Relaxed structures from a DFT study of these cases:
- HfI4 adsorbed on a full inhibitor layer of butanal (bound by butanal → C4H7O* + ½ H2; 3.8 per nm²) on bare Ru(0001)
- the reaction [C4H7O]* + HfI4 → I* + [C4H7O]HfI3* at a full inhibitor layer of butanal (bound by butanal → C4H7O* + ½ H2; 3.8 per nm²) on bare Ru(0001)
- the reaction HfI4 → HfI3* + I* at a full inhibitor layer of butanal (bound by butanal → C4H7O* + ½ H2; 3.8 per nm²) on bare Ru(0001)
- the reaction HfI4 → HfI4* (between the inhibitors) at a full inhibitor layer of butanal (bound by butanal → C4H7O* + ½ H2; 3.8 per nm²) on bare Ru(0001)
- HfI4 adsorbed on a full inhibitor layer of butanal (bound by butanal → C4H7O* + ½ H2; 3.8 per nm²), less one molecule per cell, on bare Ru(0001)
- the reaction HfI4 → HfI3* + I* at a full inhibitor layer of butanal (bound by butanal → C4H7O* + ½ H2; 3.8 per nm²), less one molecule per cell, on bare Ru(0001)

They can include metastable forms and reference structures, such as a clean host or a free molecule. Learned potentials proposed many of the starting structures, and made any amorphous part.

A slab (C24H42HfI4O6Ru100), relaxed in r2SCAN+rVV10 with the first 50 atoms held:
177
Lattice="13.485 0 0 -6.7425 11.6784 0 0 0 30" pbc="T T F"
Ru 0 1.557 6
Ru 2.697 1.557 6
Ru 5.394 1.557 6
Ru 8.091 1.557 6
Ru 10.788 1.557 6
Ru -1.349 3.893 6
Ru 1.348 3.893 6
Ru 4.045 3.893 6
Ru 6.742 3.893 6
Ru 9.439 3.893 6
Ru -2.697 6.229 6
Ru 0 6.229 6
Ru 2.697 6.229 6
Ru 5.394 6.229 6
Ru 8.091 6.229 6
Ru -4.046 8.564 6
Ru -1.349 8.564 6
Ru 1.348 8.564 6
Ru 4.045 8.564 6
Ru 6.742 8.564 6
Ru -5.394 10.9 6
Ru -2.697 10.9 6
Ru 0 10.9 6
Ru 2.697 10.9 6
Ru 5.394 10.9 6
Ru 1.348 0.779 8.126
Ru 4.045 0.779 8.126
Ru 6.742 0.779 8.126
Ru 9.439 0.779 8.126
Ru 12.136 0.779 8.126
Ru 0 3.114 8.126
Ru 2.697 3.114 8.126
Ru 5.394 3.114 8.126
Ru 8.091 3.114 8.126
Ru 10.788 3.114 8.126
Ru -1.349 5.45 8.126
Ru 1.348 5.45 8.126
Ru 4.045 5.45 8.126
Ru 6.742 5.45 8.126
Ru 9.439 5.45 8.126
Ru -2.697 7.786 8.126
Ru 0 7.786 8.126
Ru 2.697 7.786 8.126
Ru 5.394 7.786 8.126
Ru 8.091 7.786 8.126
Ru -4.046 10.121 8.126
Ru -1.349 10.121 8.126
Ru 1.348 10.121 8.126
Ru 4.045 10.121 8.126
Ru 6.742 10.121 8.126
Ru 2.684 1.556 10.239
Ru 5.395 1.553 10.245
Ru 8.083 1.561 10.241
Ru 10.8 1.552 10.238
Ru 4.043 3.882 10.239
Ru 9.436 3.888 10.248
Ru 0 6.228 10.23
Ru 2.687 6.247 10.248
Ru 8.081 6.227 10.236
Ru 6.746 8.542 10.247
Ru -1.352 8.563 10.233
Ru -5.386 10.901 10.241
Ru -2.692 10.886 10.228
Ru -0.012 10.911 10.248
Ru 2.702 10.881 10.237
Ru 5.378 10.9 10.246
Ru -0.008 1.558 10.266
Ru -1.349 3.878 10.277
Ru 1.34 3.884 10.258
Ru 6.721 3.898 10.286
Ru -2.703 6.234 10.274
Ru 5.385 6.231 10.26
Ru -4.044 8.555 10.265
Ru 1.366 8.554 10.262
Ru 4.02 8.565 10.255
Ru 3.985 0.728 12.349
Ru 12.14 0.746 12.303
Ru 1.372 0.787 12.297
Ru 6.767 0.782 12.298
Ru 9.379 0.755 12.345
Ru 2.751 3.106 12.27
Ru 5.315 3.109 12.316
Ru 8.137 3.131 12.269
Ru 10.72 3.12 12.311
Ru -1.303 5.454 12.286
Ru 1.285 5.47 12.274
Ru 4.03 5.453 12.268
Ru 9.433 5.461 12.284
Ru 0.005 7.783 12.276
Ru 5.377 7.788 12.273
Ru 8.083 7.781 12.323
Ru -4.06 10.111 12.27
Ru -1.327 10.123 12.29
Ru 1.368 10.107 12.272
Ru 4.053 10.12 12.31
Ru 6.758 10.106 12.251
Ru 6.711 5.434 12.397
Ru -2.675 7.769 12.394
Ru -0.086 3.077 12.453
Ru 2.709 7.783 12.607
O 0.072 5.426 14.047
O 3.906 2.856 14.108
O 9.316 2.945 14.093
C 8.195 0.767 14.22
H 1.874 1.234 14.246
H 7.22 1.35 14.187
C -1.378 8.496 14.208
C 2.849 0.663 14.271
H 4.213 5.364 14.317
H 8.865 5.586 14.315
C 7.886 6.153 14.25
O 7.95 7.47 14.327
H -0.404 7.913 14.292
O -1.265 9.81 14.288
C 3.98 1.534 14.371
C 9.338 1.622 14.358
C 0.208 4.123 14.389
H 2.583 4.699 14.44
C 2.648 6.852 14.55
H 1.094 10.305 14.524
I 5.621 10.811 14.529
C -0.882 3.267 14.615
H -1.87 3.728 14.568
C 6.706 5.446 14.621
H 4.624 7.725 14.608
C -2.563 7.812 14.612
C 3.547 7.955 14.614
H -4.538 10.313 14.669
C 3.219 5.49 14.818
H 1.135 3.875 14.91
H -3.355 8.496 14.908
H 4.816 1.231 15.004
H 10.14 1.296 15.022
H 7.493 3.494 14.989
H 5.951 6.146 14.979
H 1.69 7.022 15.041
H -1.938 5.787 15.069
C -3.931 11.107 15.143
C 1.4 11.213 15.082
H -2.918 10.713 15.227
H 5.776 3.656 15.311
C 6.742 4.159 15.407
H 2.417 11.015 15.415
C -2.469 6.615 15.534
O 3.292 8.914 15.599
H 0.262 1.819 15.709
H 12.021 1.546 15.778
C -0.706 2.324 15.776
H -3.477 6.269 15.766
H -0.575 11.495 15.909
C 3.462 5.237 16.306
C 0.45 11.379 16.262
H 1.193 0.014 16.49
H 3.846 4.229 16.467
C -4.502 11.386 16.533
H 4.175 5.951 16.727
H -0.716 7.251 16.655
C -1.763 6.997 16.839
H 7.471 0.573 16.858
C 7.066 4.399 16.883
H 2.522 5.346 16.852
H 0.47 10.5 16.913
H 2.807 0.503 17.026
H 8.043 4.878 16.992
C -0.796 3.105 17.09
H -0.047 3.9 17.128
H -1.78 3.568 17.195
H -4.447 10.491 17.155
H -2.239 7.863 17.308
H 7.093 3.452 17.429
H 6.326 5.042 17.362
Hf 3.774 9.286 17.384
H -1.786 6.17 17.553
I 6.226 8.264 17.769
H -0.64 2.445 17.946
I 10.459 0.2 18.16
I 1.97 7.971 18.887

A slab (C24H42HfI4O6Ru100), relaxed in r2SCAN+rVV10 with the first 50 atoms held:
177
Lattice="13.485 0 0 -6.7425 11.6784 0 0 0 30" pbc="T T F"
Ru 0 1.557 6
Ru 2.697 1.557 6
Ru 5.394 1.557 6
Ru 8.091 1.557 6
Ru 10.788 1.557 6
Ru -1.349 3.893 6
Ru 1.348 3.893 6
Ru 4.045 3.893 6
Ru 6.742 3.893 6
Ru 9.439 3.893 6
Ru -2.697 6.229 6
Ru 0 6.229 6
Ru 2.697 6.229 6
Ru 5.394 6.229 6
Ru 8.091 6.229 6
Ru -4.046 8.564 6
Ru -1.349 8.564 6
Ru 1.348 8.564 6
Ru 4.045 8.564 6
Ru 6.742 8.564 6
Ru -5.394 10.9 6
Ru -2.697 10.9 6
Ru 0 10.9 6
Ru 2.697 10.9 6
Ru 5.394 10.9 6
Ru 1.348 0.779 8.126
Ru 4.045 0.779 8.126
Ru 6.742 0.779 8.126
Ru 9.439 0.779 8.126
Ru 12.136 0.779 8.126
Ru 0 3.114 8.126
Ru 2.697 3.114 8.126
Ru 5.394 3.114 8.126
Ru 8.091 3.114 8.126
Ru 10.788 3.114 8.126
Ru -1.349 5.45 8.126
Ru 1.348 5.45 8.126
Ru 4.045 5.45 8.126
Ru 6.742 5.45 8.126
Ru 9.439 5.45 8.126
Ru -2.697 7.786 8.126
Ru 0 7.786 8.126
Ru 2.697 7.786 8.126
Ru 5.394 7.786 8.126
Ru 8.091 7.786 8.126
Ru -4.046 10.121 8.126
Ru -1.349 10.121 8.126
Ru 1.348 10.121 8.126
Ru 4.045 10.121 8.126
Ru 6.742 10.121 8.126
Ru 2.684 1.555 10.24
Ru 5.394 1.553 10.246
Ru 8.082 1.561 10.242
Ru 10.799 1.553 10.238
Ru 4.043 3.882 10.24
Ru 9.436 3.888 10.249
Ru 0.001 6.23 10.23
Ru 2.689 6.248 10.246
Ru 8.081 6.226 10.236
Ru 6.746 8.543 10.247
Ru -1.351 8.562 10.235
Ru -5.386 10.9 10.242
Ru -2.692 10.886 10.23
Ru -0.012 10.91 10.249
Ru 2.7 10.883 10.237
Ru 5.377 10.9 10.245
Ru -0.009 1.558 10.266
Ru -1.35 3.879 10.277
Ru 1.34 3.883 10.256
Ru 6.719 3.9 10.289
Ru -2.703 6.234 10.272
Ru 5.386 6.231 10.261
Ru -4.043 8.554 10.266
Ru 1.366 8.555 10.261
Ru 4.02 8.565 10.256
Ru 12.137 0.747 12.303
Ru 1.37 0.788 12.297
Ru 6.765 0.782 12.298
Ru 9.377 0.757 12.348
Ru 2.75 3.108 12.27
Ru 5.313 3.109 12.318
Ru 8.137 3.134 12.271
Ru 10.723 3.122 12.312
Ru -1.301 5.458 12.287
Ru 1.287 5.467 12.27
Ru 4.03 5.454 12.268
Ru 9.433 5.461 12.28
Ru 0.012 7.785 12.278
Ru 5.378 7.789 12.272
Ru 8.081 7.779 12.323
Ru -4.06 10.112 12.271
Ru -1.331 10.118 12.293
Ru 1.366 10.107 12.274
Ru 4.051 10.121 12.311
Ru 6.754 10.107 12.252
Ru 3.984 0.728 12.35
Ru 6.712 5.438 12.401
Ru -2.665 7.764 12.38
Ru -0.088 3.076 12.451
Ru 2.708 7.784 12.607
O 0.099 5.419 14.04
O 3.892 2.852 14.113
O 9.303 2.949 14.101
C 8.181 0.771 14.217
H 1.858 1.231 14.24
H 7.208 1.357 14.179
C 2.833 0.657 14.269
H 4.202 5.359 14.316
H 8.829 5.616 14.347
C 7.859 6.181 14.28
O 7.925 7.499 14.334
H -0.409 7.967 14.337
C -1.397 8.519 14.258
O -1.32 9.831 14.302
C 3.963 1.529 14.375
C 9.323 1.627 14.363
C 0.211 4.113 14.384
H 2.568 4.707 14.45
H 1.064 10.314 14.531
I 5.614 10.819 14.529
C -0.902 3.289 14.609
H -1.872 3.786 14.557
C 6.68 5.472 14.634
C 2.645 6.858 14.551
H 4.619 7.738 14.613
C -2.557 7.775 14.607
C 3.541 7.962 14.613
H -4.558 10.306 14.664
C 3.211 5.495 14.822
H 1.132 3.845 14.904
H -3.418 8.39 14.861
H 4.798 1.225 15.01
H 10.122 1.297 15.027
H 7.487 3.527 14.994
H 5.912 6.162 14.98
H 1.685 7.028 15.038
H -2.987 5.704 15.145
C -3.957 11.102 15.144
C 1.376 11.221 15.086
H -2.946 10.706 15.24
H 5.768 3.668 15.32
C 6.729 4.182 15.416
H 2.391 11.017 15.421
H -1.369 6.234 15.507
C -2.411 6.561 15.503
O 3.279 8.925 15.593
H 0.203 1.835 15.734
H 11.959 1.574 15.765
C -0.763 2.348 15.776
H -0.599 11.518 15.907
C 3.458 5.246 16.309
C 0.425 11.404 16.263
H 1.156 0.02 16.473
H 3.842 4.238 16.472
C -4.543 11.383 16.527
H 4.173 5.96 16.727
H 7.447 0.605 16.848
C 7.056 4.422 16.892
H 2.519 5.356 16.858
C -2.861 6.911 16.921
H -3.914 7.206 16.928
H 0.442 10.534 16.925
H 2.767 0.493 17.028
H 8.027 4.913 16.997
C -0.878 3.139 17.081
H -0.124 3.929 17.132
H -4.502 10.485 17.146
H -1.861 3.612 17.158
H -2.277 7.745 17.321
H 7.095 3.474 17.435
H 6.31 5.055 17.376
Hf 3.703 9.288 17.394
H -2.738 6.06 17.594
I 6.144 8.266 17.837
H -0.749 2.486 17.947
I 10.413 0.203 18.167
I 1.839 7.979 18.829

A slab (C20H35HfI4O5Ru100), relaxed in r2SCAN+rVV10 with the first 50 atoms held:
165
Lattice="13.485 0 0 -6.7425 11.6784 0 0 0 27.5" pbc="T T F"
Ru 0 1.557 6
Ru 2.697 1.557 6
Ru 5.394 1.557 6
Ru 8.091 1.557 6
Ru 10.788 1.557 6
Ru -1.349 3.893 6
Ru 1.348 3.893 6
Ru 4.045 3.893 6
Ru 6.742 3.893 6
Ru 9.439 3.893 6
Ru -2.697 6.229 6
Ru 0 6.229 6
Ru 2.697 6.229 6
Ru 5.394 6.229 6
Ru 8.091 6.229 6
Ru -4.046 8.564 6
Ru -1.349 8.564 6
Ru 1.348 8.564 6
Ru 4.045 8.564 6
Ru 6.742 8.564 6
Ru -5.394 10.9 6
Ru -2.697 10.9 6
Ru 0 10.9 6
Ru 2.697 10.9 6
Ru 5.394 10.9 6
Ru 1.348 0.779 8.126
Ru 4.045 0.779 8.126
Ru 6.742 0.779 8.126
Ru 9.439 0.779 8.126
Ru 12.136 0.779 8.126
Ru 0 3.114 8.126
Ru 2.697 3.114 8.126
Ru 5.394 3.114 8.126
Ru 8.091 3.114 8.126
Ru 10.788 3.114 8.126
Ru -1.349 5.45 8.126
Ru 1.348 5.45 8.126
Ru 4.045 5.45 8.126
Ru 6.742 5.45 8.126
Ru 9.439 5.45 8.126
Ru -2.697 7.786 8.126
Ru 0 7.786 8.126
Ru 2.697 7.786 8.126
Ru 5.394 7.786 8.126
Ru 8.091 7.786 8.126
Ru -4.046 10.121 8.126
Ru -1.349 10.121 8.126
Ru 1.348 10.121 8.126
Ru 4.045 10.121 8.126
Ru 6.742 10.121 8.126
Ru 2.682 1.559 10.229
Ru 5.401 1.556 10.241
Ru 10.783 1.557 10.235
Ru 5.393 6.226 10.237
Ru 8.074 6.231 10.246
Ru -1.354 8.556 10.231
Ru 4.047 8.571 10.248
Ru 6.744 8.555 10.236
Ru -2.694 10.883 10.224
Ru -0.01 10.91 10.245
Ru 2.704 10.906 10.237
Ru -0.005 1.56 10.272
Ru 8.096 1.558 10.275
Ru -1.349 3.881 10.274
Ru 1.345 3.893 10.257
Ru 4.051 3.882 10.253
Ru 6.739 3.878 10.289
Ru 9.441 3.879 10.264
Ru -2.705 6.241 10.261
Ru 0.005 6.22 10.253
Ru 2.683 6.227 10.253
Ru -4.052 8.55 10.272
Ru 1.351 8.563 10.254
Ru -5.406 10.898 10.26
Ru 5.372 10.899 10.25
Ru 4 0.736 12.314
Ru 1.343 0.757 12.294
Ru 6.754 0.775 12.304
Ru 12.141 0.776 12.287
Ru 2.759 3.114 12.29
Ru 5.327 3.1 12.337
Ru 8.099 3.122 12.332
Ru 10.798 3.107 12.287
Ru -1.373 5.44 12.275
Ru 1.321 5.433 12.327
Ru 6.725 5.448 12.304
Ru 4.051 5.451 12.275
Ru 9.432 5.451 12.298
Ru 0.023 7.781 12.296
Ru 2.704 7.782 12.298
Ru 8.074 7.79 12.308
Ru -4.068 10.104 12.287
Ru -1.331 10.119 12.281
Ru 1.362 10.129 12.267
Ru 4.099 10.15 12.319
Ru 6.736 10.135 12.279
Ru 9.388 0.827 12.447
Ru -0.029 3.088 12.408
Ru -2.682 7.755 12.383
Ru 5.336 7.802 12.384
O 3.945 2.792 14.113
C -1.276 8.53 14.122
C 8.202 0.389 14.236
C 2.868 0.591 14.234
H 1.897 1.145 14.249
C 4.087 7.564 14.194
H -0.209 8.023 14.151
H 3.018 7.988 14.188
H 7.144 0.789 14.301
C 4.007 1.456 14.349
O 1.093 5.167 14.335
O -1.276 9.826 14.297
H 1.261 9.869 14.297
O 4.667 9.918 14.294
H -3.952 10.049 14.305
C 0.884 3.861 14.445
H -1.124 5.875 14.384
C 9.174 1.426 14.476
H 3.806 5.396 14.455
C 5.008 8.639 14.453
C -0.388 3.253 14.607
I 7.957 6.026 14.605
C -2.309 7.647 14.564
O 8.714 2.737 14.734
H 1.765 3.274 14.729
H -1.217 3.935 14.769
C 1.612 10.732 14.929
H 4.843 1.131 14.969
H 0.165 1.215 15.045
C 4.14 6.297 15.021
C -3.916 10.951 14.978
H 10.033 1.167 15.089
C -1.828 6.332 15.111
H -3.109 8.124 15.13
H 5.851 8.447 15.125
H 2.675 10.544 15.097
H -2.66 5.636 15.237
H 11.976 1.578 15.317
H 5.172 6.093 15.31
C -0.501 1.989 15.427
H -6.046 10.815 15.363
H -2.966 10.804 15.496
C -5.102 10.807 15.919
H 2.213 6.582 15.963
H -0.227 10.867 16.08
H -0.13 7.059 16.242
C 0.827 10.642 16.235
C 3.25 6.411 16.256
Hf 8.303 3.646 16.449
C -1.041 6.482 16.411
H -5.042 9.862 16.463
H -5.124 11.621 16.647
H 0.899 9.636 16.656
H -0.75 5.507 16.808
H 3.284 5.494 16.846
C -0.197 2.247 16.903
H 3.588 7.24 16.883
H 0.84 2.566 17.031
I 5.74 3.171 17.039
H 1.238 11.346 16.96
H -1.641 6.993 17.166
H -0.842 3.03 17.306
H -0.359 1.348 17.501
I 9.672 1.852 17.96
I 9.098 5.752 18.072

A slab (C20H35HfI4O5Ru100), relaxed in r2SCAN+rVV10 with the first 50 atoms held:
165
Lattice="13.485 0 0 -6.7425 11.6784 0 0 0 27.5" pbc="T T F"
Ru 0 1.557 6
Ru 2.697 1.557 6
Ru 5.394 1.557 6
Ru 8.091 1.557 6
Ru 10.788 1.557 6
Ru -1.349 3.893 6
Ru 1.348 3.893 6
Ru 4.045 3.893 6
Ru 6.742 3.893 6
Ru 9.439 3.893 6
Ru -2.697 6.229 6
Ru 0 6.229 6
Ru 2.697 6.229 6
Ru 5.394 6.229 6
Ru 8.091 6.229 6
Ru -4.046 8.564 6
Ru -1.349 8.564 6
Ru 1.348 8.564 6
Ru 4.045 8.564 6
Ru 6.742 8.564 6
Ru -5.394 10.9 6
Ru -2.697 10.9 6
Ru 0 10.9 6
Ru 2.697 10.9 6
Ru 5.394 10.9 6
Ru 1.348 0.779 8.126
Ru 4.045 0.779 8.126
Ru 6.742 0.779 8.126
Ru 9.439 0.779 8.126
Ru 12.136 0.779 8.126
Ru 0 3.114 8.126
Ru 2.697 3.114 8.126
Ru 5.394 3.114 8.126
Ru 8.091 3.114 8.126
Ru 10.788 3.114 8.126
Ru -1.349 5.45 8.126
Ru 1.348 5.45 8.126
Ru 4.045 5.45 8.126
Ru 6.742 5.45 8.126
Ru 9.439 5.45 8.126
Ru -2.697 7.786 8.126
Ru 0 7.786 8.126
Ru 2.697 7.786 8.126
Ru 5.394 7.786 8.126
Ru 8.091 7.786 8.126
Ru -4.046 10.121 8.126
Ru -1.349 10.121 8.126
Ru 1.348 10.121 8.126
Ru 4.045 10.121 8.126
Ru 6.742 10.121 8.126
Ru 2.682 1.557 10.231
Ru 5.401 1.554 10.242
Ru 10.782 1.556 10.235
Ru 5.391 6.217 10.234
Ru 8.074 6.23 10.246
Ru -1.352 8.554 10.231
Ru 4.044 8.571 10.24
Ru 6.752 8.557 10.239
Ru -2.696 10.881 10.227
Ru -0.011 10.906 10.246
Ru 2.694 10.907 10.232
Ru 5.379 10.898 10.245
Ru -0.005 1.56 10.269
Ru 8.096 1.558 10.275
Ru -1.348 3.883 10.272
Ru 1.347 3.894 10.256
Ru 4.048 3.878 10.254
Ru 6.74 3.875 10.29
Ru 9.44 3.878 10.264
Ru -2.704 6.241 10.261
Ru 0.005 6.219 10.255
Ru 2.682 6.231 10.255
Ru -4.051 8.553 10.273
Ru 1.355 8.56 10.258
Ru -5.412 10.894 10.268
Ru 3.999 0.733 12.313
Ru 1.345 0.766 12.295
Ru 6.754 0.773 12.303
Ru 12.133 0.792 12.281
Ru 2.757 3.111 12.293
Ru 5.326 3.1 12.339
Ru 8.099 3.117 12.336
Ru 10.799 3.107 12.285
Ru -1.371 5.441 12.276
Ru 1.327 5.435 12.331
Ru 4.048 5.449 12.275
Ru 6.724 5.442 12.304
Ru 9.433 5.452 12.297
Ru 0.03 7.779 12.3
Ru 2.713 7.796 12.304
Ru 8.088 7.782 12.303
Ru -4.071 10.103 12.291
Ru -1.33 10.117 12.283
Ru 1.369 10.129 12.266
Ru 6.681 10.135 12.329
Ru 4.098 10.158 12.292
Ru 9.39 0.823 12.446
Ru -0.028 3.092 12.408
Ru -2.679 7.756 12.384
Ru 5.346 7.772 12.353
O 3.944 2.787 14.116
C -1.262 8.531 14.123
O 5.157 9.937 14.139
C 8.229 0.367 14.244
C 2.869 0.584 14.23
H 1.896 1.137 14.245
C 4.184 7.682 14.228
H -0.196 8.02 14.155
H 3.177 8.207 14.213
H 7.164 0.737 14.322
C 4.007 1.451 14.349
O 1.103 5.168 14.342
O -1.254 9.828 14.301
H 1.342 9.842 14.309
H -4.02 10.044 14.301
C 0.89 3.864 14.449
H -1.113 5.881 14.399
C 5.267 8.612 14.385
C 9.179 1.425 14.477
H 3.786 5.536 14.474
C -0.381 3.256 14.609
I 7.974 5.997 14.604
C -2.299 7.653 14.565
O 8.692 2.726 14.734
H 1.77 3.272 14.727
H -1.21 3.939 14.771
C 1.681 10.712 14.935
H 4.844 1.124 14.967
H 0.164 1.212 15.037
H 6.096 8.338 15.041
C -3.911 10.945 14.972
H 10.046 1.189 15.087
C -1.824 6.337 15.118
C 4.149 6.415 15.056
H -3.097 8.136 15.129
H 2.753 10.554 15.087
H -2.656 5.641 15.236
H 11.979 1.585 15.322
C -0.494 1.989 15.426
H 5.161 6.154 15.374
H -2.939 10.768 15.435
H -6.021 10.854 15.472
H 2.207 6.778 15.932
C -5.05 10.833 15.975
H -0.145 10.778 16.104
C 3.226 6.566 16.26
H -0.149 7.081 16.271
C 0.918 10.597 16.253
C -1.054 6.492 16.428
Hf 8.286 3.638 16.452
H -4.977 9.893 16.527
H 1.036 9.597 16.677
H -5.014 11.654 16.695
H -0.756 5.519 16.827
H 3.202 5.647 16.85
C -0.179 2.243 16.9
H 3.573 7.38 16.901
H 0.86 2.56 17.022
I 5.721 3.175 17.043
H 1.305 11.321 16.971
H -1.669 6.994 17.177
H -0.819 3.027 17.31
H -0.337 1.342 17.498
I 9.68 1.859 17.962
I 9.066 5.748 18.08

A slab (C20H35HfI4O5Ru100), relaxed in r2SCAN+rVV10 with the first 50 atoms held:
165
Lattice="13.485 0 0 -6.7425 11.6784 0 0 0 27.5" pbc="T T F"
Ru 0 1.557 6
Ru 2.697 1.557 6
Ru 5.394 1.557 6
Ru 8.091 1.557 6
Ru 10.788 1.557 6
Ru -1.349 3.893 6
Ru 1.348 3.893 6
Ru 4.045 3.893 6
Ru 6.742 3.893 6
Ru 9.439 3.893 6
Ru -2.697 6.229 6
Ru 0 6.229 6
Ru 2.697 6.229 6
Ru 5.394 6.229 6
Ru 8.091 6.229 6
Ru -4.046 8.564 6
Ru -1.349 8.564 6
Ru 1.348 8.564 6
Ru 4.045 8.564 6
Ru 6.742 8.564 6
Ru -5.394 10.9 6
Ru -2.697 10.9 6
Ru 0 10.9 6
Ru 2.697 10.9 6
Ru 5.394 10.9 6
Ru 1.348 0.779 8.126
Ru 4.045 0.779 8.126
Ru 6.742 0.779 8.126
Ru 9.439 0.779 8.126
Ru 12.136 0.779 8.126
Ru 0 3.114 8.126
Ru 2.697 3.114 8.126
Ru 5.394 3.114 8.126
Ru 8.091 3.114 8.126
Ru 10.788 3.114 8.126
Ru -1.349 5.45 8.126
Ru 1.348 5.45 8.126
Ru 4.045 5.45 8.126
Ru 6.742 5.45 8.126
Ru 9.439 5.45 8.126
Ru -2.697 7.786 8.126
Ru 0 7.786 8.126
Ru 2.697 7.786 8.126
Ru 5.394 7.786 8.126
Ru 8.091 7.786 8.126
Ru -4.046 10.121 8.126
Ru -1.349 10.121 8.126
Ru 1.348 10.121 8.126
Ru 4.045 10.121 8.126
Ru 6.742 10.121 8.126
Ru 10.781 1.536 10.234
Ru 0.007 1.553 10.246
Ru 2.687 1.556 10.246
Ru 5.384 1.562 10.237
Ru 1.333 3.884 10.235
Ru 9.436 3.882 10.249
Ru -1.356 8.557 10.235
Ru 4.046 8.557 10.237
Ru 6.734 8.557 10.246
Ru -5.392 10.906 10.246
Ru -2.701 10.908 10.249
Ru -0.011 10.897 10.23
Ru 2.697 10.91 10.228
Ru 5.385 10.898 10.25
Ru 8.097 1.557 10.254
Ru -1.346 3.893 10.253
Ru 4.052 3.883 10.259
Ru 6.728 3.9 10.291
Ru -2.688 6.243 10.264
Ru -0.019 6.23 10.252
Ru 2.71 6.239 10.251
Ru 5.412 6.235 10.273
Ru 8.088 6.218 10.253
Ru -4.037 8.56 10.267
Ru 1.355 8.551 10.253
Ru 12.132 0.748 12.277
Ru 1.353 0.79 12.284
Ru 6.735 0.753 12.25
Ru 2.656 3.136 12.278
Ru 8.109 3.111 12.322
Ru 10.794 3.073 12.266
Ru -1.315 5.43 12.324
Ru 9.455 5.442 12.278
Ru 1.36 5.472 12.264
Ru 4.057 5.457 12.295
Ru 0.025 7.784 12.302
Ru 2.685 7.781 12.289
Ru 8.091 7.768 12.287
Ru -4.056 10.126 12.266
Ru -1.343 10.131 12.274
Ru 1.366 10.105 12.258
Ru 4.039 10.116 12.297
Ru 6.775 10.118 12.291
Ru 3.988 0.757 12.445
Ru -0.066 3.086 12.396
Ru 5.338 3.08 12.372
Ru 6.735 5.452 12.384
Ru -2.664 7.768 12.423
Ru 5.36 7.838 12.433
Ru 9.353 0.803 12.456
C 8.109 0.346 14.214
H 7.015 0.608 14.224
C -1.304 2.703 14.219
H 11.083 2.99 14.229
C -1.355 8.704 14.248
C 4.564 8.887 14.236
H 1.353 9.835 14.241
H 4.348 10.016 14.169
O -0.988 5.082 14.306
O 6.826 9.739 14.293
O -1.3 10.015 14.282
C 8.931 1.498 14.438
O 8.313 2.747 14.421
H -0.364 8.157 14.354
C 3.15 0.988 14.516
C 4.55 1.219 14.453
O 5.062 2.521 14.47
C -0.528 3.868 14.49
I 2.687 4.82 14.512
I 8.259 6.111 14.547
C 5.971 8.745 14.458
H 11.988 0.56 14.574
H 2.521 1.872 14.619
C -2.504 7.968 14.661
H -3.353 8.628 14.847
H 5.201 0.502 14.947
H 2.616 8.209 14.925
C 1.627 10.709 14.899
H -5.034 11.106 14.925
H 0.058 1.242 14.985
C 12.47 1.449 15.029
Hf 6.587 3.656 15.003
H 2.701 10.624 15.034
H 9.754 1.447 15.144
H 6.282 7.944 15.133
H 0.322 3.761 15.171
C 3.666 8.208 15.249
H -3.352 10.662 15.195
H 3.965 7.162 15.305
C -4.077 11.473 15.305
H -2.777 6.025 15.654
C -2.284 6.986 15.801
H -1.222 6.747 15.867
C 0.916 10.435 16.224
H -0.133 10.72 16.19
C 12.04 1.558 16.495
H 0.975 9.369 16.458
H 10.985 1.815 16.607
C 3.823 8.813 16.646
H 3.629 9.887 16.666
C 2.521 0.157 16.785
H 1.802 0.97 16.922
I 5.549 5.487 16.919
H 12.219 0.617 17.017
H -0.869 2.34 16.995
H 4.843 8.653 17.002
H 1.394 10.991 17.029
C -2.756 7.628 17.105
H -3.831 7.83 17.081
H 3.477 0.485 17.202
I 7.025 2.089 17.305
H -2.246 8.58 17.282
H 3.146 8.333 17.355
H -4.573 10.976 17.36
H -2.557 6.973 17.956
